Relaxed structures: Pnma Ni2Si(001) on Imma BaAg2(011)

3 cells of Ni2Si(001) on 2 of BaAg2(011), with [100] along [100]; the film is strained by +4.2% and +0.8% in the plane and −1.7% along its normal. The learned potential PET-MAD placed the film on the substrate, for up to three pairs of terminations. DFT then relaxed up to 6 Å on each side of the interface, with the rest of the substrate held and the rest of the film rigid, and the same atoms of each slab alone.

The interface (16 Ag, 8 Ba, 48 Ni and 24 Si atoms), relaxed in r2SCAN+rVV10:
96
Lattice="4.9495 0 0 0 11.5626 0 0 0 38.4" pbc="T T F"
Ba 0.002 2.184 7.219
Ba 2.477 7.965 7.219
Ag 0.004 5.672 7.654
Ag 2.479 11.453 7.654
Ag 2.479 4.563 8.271
Ag 0.004 10.345 8.271
Ag 2.478 2.035 9.578
Ag 0.004 7.817 9.578
Ag 0.003 0.983 10.558
Ag 2.478 6.764 10.558
Ba 4.947 4.423 10.677
Ba 2.472 10.204 10.677
Ag 2.466 5.141 12.816
Ag 0.004 10.96 12.912
Ba 2.468 1.781 13.226
Ba 4.942 7.578 13.426
Ag 4.917 3.999 14.11
Ag 2.487 10.04 14.081
Ba 2.398 5.138 16.005
Ba 0.046 10.896 16.348
Ag 2.469 8.623 16.453
Ag 2.425 1.523 16.621
Ag 0.089 2.998 17.254
Ag 0.123 7.235 17.413
Ni 2.562 10.929 18.356
Ni 2.586 3.259 18.475
Ni 2.586 7.047 18.46
Si 3.758 1.264 18.909
Si 3.816 5.149 18.887
Si 3.724 9.028 18.885
Ni 1.146 1.295 19.244
Ni 1.136 5.148 19.241
Ni 1.143 9.007 19.241
Ni 4.473 10.922 20.023
Ni 4.464 3.215 20.055
Ni 4.443 7.082 20.086
Si 1.71 3.221 20.515
Si 1.71 7.071 20.506
Si 1.74 10.928 20.456
Ni 3.023 1.29 21.1
Ni 3.028 5.138 21.106
Ni 3.02 9.005 21.102
Ni 0.562 1.287 21.707
Ni 0.564 5.143 21.706
Ni 0.561 8.999 21.703
Si 4.288 3.212 22.331
Si 4.288 7.071 22.348
Si 4.277 10.924 22.315
Ni 2.021 3.214 22.715
Ni 2.019 7.069 22.711
Ni 2.006 10.925 22.689
Ni 3.733 1.282 23.533
Ni 3.738 5.137 23.536
Ni 3.733 9.002 23.532
Si 1.436 1.288 23.855
Si 1.436 5.142 23.855
Si 1.436 8.996 23.855
Ni 0.232 3.208 24.528
Ni 0.232 7.062 24.528
Ni 0.232 10.916 24.528
Ni 2.705 3.212 25.112
Ni 2.705 7.066 25.112
Ni 2.705 10.921 25.112
Si 3.908 1.29 25.786
Si 3.908 5.145 25.786
Si 3.908 8.999 25.786
Ni 1.266 1.268 26.121
Ni 1.266 5.123 26.121
Ni 1.266 8.977 26.121
Ni 4.503 3.211 26.944
Ni 4.503 7.065 26.944
Ni 4.503 10.92 26.944
Si 1.851 3.202 27.317
Si 1.851 7.056 27.317
Si 1.851 10.911 27.317
Ni 3.065 1.279 27.96
Ni 3.065 5.133 27.96
Ni 3.065 8.987 27.96
Ni 0.595 1.278 28.493
Ni 0.595 5.133 28.493
Ni 0.595 8.987 28.493
Si 4.296 3.207 29.181
Si 4.296 7.061 29.181
Si 4.296 10.916 29.181
Ni 2.081 3.206 29.611
Ni 2.081 7.06 29.611
Ni 2.081 10.914 29.611
Ni 3.698 1.279 30.373
Ni 3.698 5.133 30.373
Ni 3.698 8.988 30.373
Si 1.333 1.281 30.724
Si 1.333 5.135 30.724
Si 1.333 8.989 30.724
Ni 0.208 3.208 31.202
Ni 0.208 7.062 31.202
Ni 0.208 10.916 31.202

The strained slab of Pnma Ni2Si(001) alone (48 Ni and 24 Si atoms), relaxed in r2SCAN+rVV10:
72
Lattice="4.9495 0 0 0 11.5626 0 0 0 25.92" pbc="T T F"
Ni 2.596 3.212 6.585
Ni 2.596 7.067 6.585
Ni 2.596 10.92 6.585
Si 3.747 1.285 7.032
Si 3.747 5.14 7.033
Si 3.748 8.994 7.033
Ni 1.132 1.285 7.419
Ni 1.131 5.139 7.419
Ni 1.131 8.993 7.42
Ni 4.466 3.212 8.179
Ni 4.467 7.066 8.179
Ni 4.467 10.921 8.179
Si 1.73 3.212 8.597
Si 1.73 7.066 8.597
Si 1.73 10.92 8.597
Ni 2.998 1.285 9.265
Ni 2.998 5.139 9.265
Ni 2.998 8.993 9.265
Ni 0.51 1.286 9.836
Ni 0.51 5.139 9.836
Ni 0.51 8.994 9.836
Si 4.219 3.212 10.463
Si 4.219 7.066 10.464
Si 4.219 10.92 10.464
Ni 1.947 3.213 10.829
Ni 1.947 7.067 10.829
Ni 1.947 10.921 10.829
Ni 3.67 1.284 11.675
Ni 3.67 5.138 11.675
Ni 3.67 8.992 11.675
Si 1.369 1.286 11.992
Si 1.369 5.14 11.992
Si 1.369 8.994 11.992
Ni 0.165 3.206 12.665
Ni 0.165 7.06 12.665
Ni 0.165 10.914 12.665
Ni 2.638 3.21 13.249
Ni 2.638 7.064 13.249
Ni 2.638 10.919 13.249
Si 3.841 1.288 13.923
Si 3.841 5.143 13.923
Si 3.841 8.997 13.923
Ni 1.199 1.266 14.258
Ni 1.199 5.121 14.258
Ni 1.199 8.975 14.258
Ni 4.437 3.209 15.08
Ni 4.437 7.063 15.08
Ni 4.437 10.918 15.08
Si 1.784 3.2 15.454
Si 1.784 7.054 15.454
Si 1.784 10.909 15.454
Ni 2.998 1.277 16.096
Ni 2.998 5.131 16.096
Ni 2.998 8.985 16.096
Ni 0.528 1.276 16.63
Ni 0.528 5.13 16.63
Ni 0.528 8.985 16.63
Si 4.23 3.205 17.317
Si 4.23 7.059 17.317
Si 4.23 10.914 17.317
Ni 2.014 3.204 17.747
Ni 2.014 7.058 17.747
Ni 2.014 10.912 17.747
Ni 3.631 1.277 18.51
Ni 3.631 5.131 18.51
Ni 3.631 8.986 18.51
Si 1.267 1.279 18.861
Si 1.267 5.133 18.861
Si 1.267 8.987 18.861
Ni 0.141 3.206 19.339
Ni 0.141 7.06 19.339
Ni 0.141 10.914 19.339

The interface (16 Ag, 8 Ba, 48 Ni and 24 Si atoms), relaxed in r2SCAN+rVV10:
96
Lattice="4.9495 0 0 0 11.5626 0 0 0 38.4" pbc="T T F"
Ba 0.002 2.184 7.188
Ba 2.477 7.965 7.188
Ag 0.004 5.672 7.623
Ag 2.479 11.453 7.623
Ag 2.479 4.563 8.239
Ag 0.004 10.345 8.239
Ag 2.478 2.035 9.547
Ag 0.004 7.817 9.547
Ag 0.003 0.983 10.526
Ag 2.478 6.764 10.526
Ba 4.947 4.423 10.645
Ba 2.472 10.204 10.645
Ag 4.919 11 12.836
Ag 2.456 5.181 12.91
Ba 4.916 7.571 13.193
Ba 2.452 1.838 13.506
Ag 2.423 9.981 13.906
Ag 4.927 4.21 14.102
Ag 2.523 8.332 16.136
Ba 4.878 10.692 16.119
Ba 2.436 5.051 16.381
Ag 4.861 2.568 16.476
Ag 0.053 7.332 16.594
Ag 2.37 1.437 17.331
Ni 3.435 7.426 18.598
Ni 3.538 3.386 18.668
Ni 3.498 11.093 18.713
Si 1.123 3.413 18.88
Si 1.185 7.338 18.881
Si 1.227 11.14 18.969
Ni 4.902 5.404 19.502
Ni 4.925 1.471 19.573
Ni 4.924 9.238 19.59
Ni 2.4 5.383 19.974
Ni 2.422 1.524 20.126
Ni 2.402 9.232 20.081
Si 3.658 3.484 20.838
Si 3.671 7.29 20.78
Si 3.681 11.158 20.88
Ni 1.03 3.465 21.143
Ni 1.023 7.299 21.145
Ni 1.042 11.159 21.203
Ni 4.27 1.548 21.977
Ni 4.287 5.393 21.953
Ni 4.262 9.212 21.979
Si 1.621 1.54 22.315
Si 1.651 5.383 22.272
Si 1.624 9.218 22.306
Ni 2.831 3.467 22.986
Ni 2.836 7.296 22.966
Ni 2.827 11.157 23.009
Ni 0.359 3.461 23.569
Ni 0.362 7.314 23.574
Ni 0.35 11.169 23.583
Si 4.103 1.538 24.234
Si 4.103 5.392 24.234
Si 4.103 9.246 24.234
Ni 1.798 1.517 24.57
Ni 1.798 5.371 24.57
Ni 1.798 9.225 24.57
Ni 3.505 3.449 25.406
Ni 3.505 7.303 25.406
Ni 3.505 11.157 25.406
Si 1.199 3.427 25.742
Si 1.199 7.281 25.742
Si 1.199 11.136 25.742
Ni 4.944 1.507 26.415
Ni 4.944 5.361 26.415
Ni 4.944 9.215 26.415
Ni 2.47 1.508 26.952
Ni 2.47 5.363 26.952
Ni 2.47 9.217 26.952
Si 3.634 3.433 27.701
Si 3.634 7.287 27.701
Si 3.634 11.142 27.701
Ni 1.03 3.433 27.993
Ni 1.03 7.287 27.993
Ni 1.03 11.141 27.993
Ni 4.247 1.506 28.8
Ni 4.247 5.36 28.8
Ni 4.247 9.214 28.8
Si 1.655 1.505 29.106
Si 1.655 5.359 29.106
Si 1.655 9.214 29.106
Ni 2.849 3.433 29.996
Ni 2.849 7.287 29.996
Ni 2.849 11.142 29.996
Ni 0.324 3.433 30.368
Ni 0.324 7.287 30.368
Ni 0.324 11.141 30.368
Si 4.075 1.506 31.059
Si 4.075 5.36 31.059
Si 4.075 9.214 31.059
Ni 1.691 1.507 31.25
Ni 1.691 5.362 31.25
Ni 1.691 9.216 31.25

The strained slab of Pnma Ni2Si(001) alone (48 Ni and 24 Si atoms), relaxed in r2SCAN+rVV10:
72
Lattice="4.9495 0 0 0 11.5626 0 0 0 25.6" pbc="T T F"
Ni 3.457 3.459 6.522
Ni 3.459 7.313 6.522
Ni 3.458 11.168 6.522
Si 1.097 3.459 6.731
Si 1.098 7.313 6.731
Si 1.097 11.168 6.731
Ni 4.861 1.532 7.392
Ni 4.861 5.386 7.392
Ni 4.862 9.241 7.392
Ni 2.34 1.533 7.793
Ni 2.34 5.387 7.794
Ni 2.341 9.241 7.794
Si 3.612 3.46 8.662
Si 3.611 7.314 8.662
Si 3.611 11.169 8.662
Ni 0.987 3.459 8.994
Ni 0.986 7.313 8.994
Ni 0.986 11.168 8.994
Ni 4.231 1.533 9.783
Ni 4.23 5.387 9.783
Ni 4.23 9.242 9.783
Si 1.606 1.531 10.099
Si 1.606 5.386 10.099
Si 1.606 9.24 10.099
Ni 2.787 3.457 10.802
Ni 2.787 7.311 10.802
Ni 2.787 11.165 10.802
Ni 0.31 3.463 11.397
Ni 0.31 7.317 11.397
Ni 0.31 11.171 11.397
Si 4.056 1.54 12.047
Si 4.056 5.394 12.047
Si 4.056 9.249 12.047
Ni 1.75 1.52 12.383
Ni 1.75 5.374 12.383
Ni 1.75 9.228 12.383
Ni 3.457 3.451 13.219
Ni 3.457 7.306 13.219
Ni 3.457 11.16 13.219
Si 1.151 3.43 13.555
Si 1.151 7.284 13.555
Si 1.151 11.138 13.555
Ni 4.897 1.51 14.228
Ni 4.897 5.364 14.228
Ni 4.897 9.218 14.228
Ni 2.422 1.511 14.766
Ni 2.422 5.365 14.766
Ni 2.422 9.22 14.766
Si 3.587 3.436 15.515
Si 3.587 7.29 15.515
Si 3.587 11.144 15.515
Ni 0.982 3.436 15.806
Ni 0.982 7.29 15.806
Ni 0.982 11.144 15.806
Ni 4.199 1.509 16.614
Ni 4.199 5.363 16.614
Ni 4.199 9.217 16.614
Si 1.607 1.508 16.919
Si 1.607 5.362 16.919
Si 1.607 9.216 16.919
Ni 2.801 3.436 17.809
Ni 2.801 7.29 17.809
Ni 2.801 11.144 17.809
Ni 0.276 3.435 18.181
Ni 0.276 7.29 18.181
Ni 0.276 11.144 18.181
Si 4.027 1.509 18.873
Si 4.027 5.363 18.873
Si 4.027 9.217 18.873
Ni 1.643 1.51 19.064
Ni 1.643 5.364 19.064
Ni 1.643 9.219 19.064

The interface (16 Ag, 8 Ba, 48 Ni and 24 Si atoms), relaxed in r2SCAN+rVV10:
96
Lattice="4.9495 0 0 0 11.5626 0 0 0 38.4" pbc="T T F"
Ba 0.002 2.184 7.184
Ba 2.477 7.965 7.184
Ag 0.004 5.672 7.619
Ag 2.479 11.453 7.619
Ag 2.479 4.563 8.236
Ag 0.004 10.345 8.236
Ag 2.478 2.035 9.543
Ag 0.004 7.817 9.543
Ag 0.003 0.983 10.523
Ag 2.478 6.764 10.523
Ba 4.947 4.423 10.642
Ba 2.472 10.204 10.642
Ag 2.44 5.214 12.856
Ag 0.009 10.958 12.891
Ba 2.462 1.795 13.129
Ba 4.936 7.603 13.479
Ag 4.863 4.134 13.956
Ag 2.499 10.023 14.071
Ag 4.947 2.522 16.241
Ba 2.276 4.893 16.173
Ba 0.092 10.819 16.328
Ag 2.515 8.376 16.403
Ag 2.467 1.487 16.46
Ag 0.091 7.293 17.326
Si 3.887 1.66 18.573
Si 4.055 5.358 18.7
Si 3.689 9.168 18.66
Ni 1.411 1.578 18.863
Ni 1.393 9.211 18.876
Ni 1.53 5.44 19.034
Ni 3.136 11.215 19.547
Ni 3.106 3.506 19.679
Ni 3.146 7.258 19.74
Si 0.78 3.489 19.959
Si 0.848 11.192 19.966
Si 0.835 7.34 20.061
Ni 4.626 1.549 20.703
Ni 4.624 9.283 20.711
Ni 4.678 5.408 20.841
Ni 2.171 1.542 21.268
Ni 2.175 9.259 21.277
Ni 2.205 5.4 21.383
Si 3.39 11.191 21.886
Si 3.418 3.461 21.961
Si 3.419 7.343 21.991
Ni 0.769 3.462 22.262
Ni 0.763 7.351 22.311
Ni 0.745 11.191 22.255
Ni 3.963 1.534 23.129
Ni 3.961 9.286 23.134
Ni 3.966 5.396 23.178
Si 1.312 1.544 23.451
Si 1.289 5.397 23.477
Si 1.312 9.28 23.456
Ni 2.525 3.479 24.135
Ni 2.525 7.333 24.135
Ni 2.525 11.187 24.135
Ni 0.051 3.482 24.716
Ni 0.051 7.336 24.716
Ni 0.051 11.19 24.716
Si 3.795 1.56 25.39
Si 3.795 5.415 25.39
Si 3.795 9.269 25.39
Ni 1.489 1.54 25.726
Ni 1.489 5.394 25.726
Ni 1.489 9.248 25.726
Ni 3.199 3.483 26.558
Ni 3.199 7.337 26.558
Ni 3.199 11.191 26.558
Si 0.894 3.471 26.855
Si 0.894 7.325 26.855
Si 0.894 11.179 26.855
Ni 4.606 1.55 27.577
Ni 4.606 5.404 27.577
Ni 4.606 9.258 27.577
Ni 2.137 1.546 28.162
Ni 2.137 5.401 28.162
Ni 2.137 9.255 28.162
Si 3.381 3.473 28.813
Si 3.381 7.327 28.813
Si 3.381 11.182 28.813
Ni 0.703 3.473 29.048
Ni 0.703 7.327 29.048
Ni 0.703 11.181 29.048
Ni 3.898 1.546 30.041
Ni 3.898 5.401 30.041
Ni 3.898 9.255 30.041
Si 1.235 1.546 30.504
Si 1.235 5.4 30.504
Si 1.235 9.254 30.504
Ni 2.47 3.474 30.843
Ni 2.47 7.328 30.843
Ni 2.47 11.182 30.843
Ni 4.922 3.473 31.245
Ni 4.922 7.328 31.245
Ni 4.922 11.182 31.245

The strained slab of Pnma Ni2Si(001) alone (48 Ni and 24 Si atoms), relaxed in r2SCAN+rVV10:
72
Lattice="4.9495 0 0 0 11.5626 0 0 0 25.6" pbc="T T F"
Si 3.789 1.552 6.485
Si 3.789 5.406 6.485
Si 3.789 9.26 6.485
Ni 1.413 1.552 6.786
Ni 1.413 5.406 6.786
Ni 1.413 9.26 6.786
Ni 3.057 3.479 7.511
Ni 3.057 7.333 7.511
Ni 3.057 11.188 7.511
Si 0.741 3.479 7.787
Si 0.741 7.333 7.787
Si 0.741 11.187 7.787
Ni 4.601 1.552 8.585
Ni 4.601 5.406 8.585
Ni 4.601 9.26 8.585
Ni 2.152 1.552 9.15
Ni 2.152 5.406 9.15
Ni 2.152 9.261 9.15
Si 3.377 3.479 9.78
Si 3.377 7.333 9.78
Si 3.377 11.188 9.78
Ni 0.731 3.479 10.09
Ni 0.731 7.333 10.09
Ni 0.731 11.187 10.09
Ni 3.938 1.552 10.98
Ni 3.938 5.406 10.98
Ni 3.938 9.26 10.98
Si 1.27 1.551 11.291
Si 1.27 5.405 11.291
Si 1.27 9.259 11.291
Ni 2.5 3.477 11.96
Ni 2.5 7.331 11.96
Ni 2.5 11.185 11.96
Ni 0.027 3.479 12.541
Ni 0.027 7.333 12.541
Ni 0.027 11.188 12.541
Si 3.77 1.558 13.216
Si 3.77 5.412 13.216
Si 3.77 9.266 13.216
Ni 1.464 1.537 13.552
Ni 1.464 5.391 13.552
Ni 1.464 9.246 13.552
Ni 3.175 3.48 14.384
Ni 3.175 7.334 14.384
Ni 3.175 11.188 14.384
Si 0.869 3.468 14.68
Si 0.869 7.322 14.68
Si 0.869 11.177 14.68
Ni 4.581 1.547 15.403
Ni 4.581 5.401 15.403
Ni 4.581 9.255 15.403
Ni 2.112 1.544 15.987
Ni 2.112 5.398 15.987
Ni 2.112 9.252 15.987
Si 3.356 3.471 16.639
Si 3.356 7.325 16.639
Si 3.356 11.179 16.639
Ni 0.678 3.47 16.873
Ni 0.678 7.324 16.873
Ni 0.678 11.178 16.873
Ni 3.873 1.544 17.867
Ni 3.873 5.398 17.867
Ni 3.873 9.252 17.867
Si 1.21 1.543 18.329
Si 1.21 5.398 18.329
Si 1.21 9.252 18.329
Ni 2.445 3.471 18.668
Ni 2.445 7.326 18.668
Ni 2.445 11.18 18.668
Ni 4.897 3.471 19.071
Ni 4.897 7.325 19.071
Ni 4.897 11.179 19.071
